Relaxed crystal structures

ScVO3 (R-3), relaxed in r2SCAN+U:
{"group": "R-3", "cell": {"a": 5.197, "c": 14.026}, "sites": [["Sc", "6c", 0, 0, 0.3595], ["V", "6c", 0, 0, 0.1509], ["O", "18f", 0.3042, 0.0091, 0.2478]]}

Al2VO5 (C2/c), relaxed in r2SCAN+U:
{"group": "C2/c", "cell": {"a": 9.842, "b": 5.245, "c": 7.64, "beta": 115.87}, "sites": [["V", "4a", 0, 0, 0], ["Al", "8f", 0.1298, 0.4028, 0.1844], ["O", "8f", -0.0038, 0.6838, 0.4137], ["O", "8f", 0.2126, 0.084, 0.1678], ["O", "4e", 0, 0.2133, 0.25]]}
